Relaxed structures from a DFT study of gaseous Ga(OH); name: hydroxogallium

They can include metastable forms and fragments. An ion may have rearranged or come apart. Learned potentials proposed many of the starting structures.

The neutral form of Ga(OH) (1 Ga, 1 H and 1 O atoms, singlet), relaxed in ωB97X-D3(BJ):
3
pbc="F F F"
Ga -0.089 1.321 0.531
O -0.273 -0.302 -0.248
H 0.362 -1.019 -0.284

The cation of Ga(OH) (1 Ga, 1 H and 1 O atoms, charge +1, doublet), relaxed in ωB97X-D3(BJ):
3
pbc="F F F"
Ga -1.207 -0.569 0.227
O 0.156 0.47 -0.16
H 1.051 0.1 -0.067
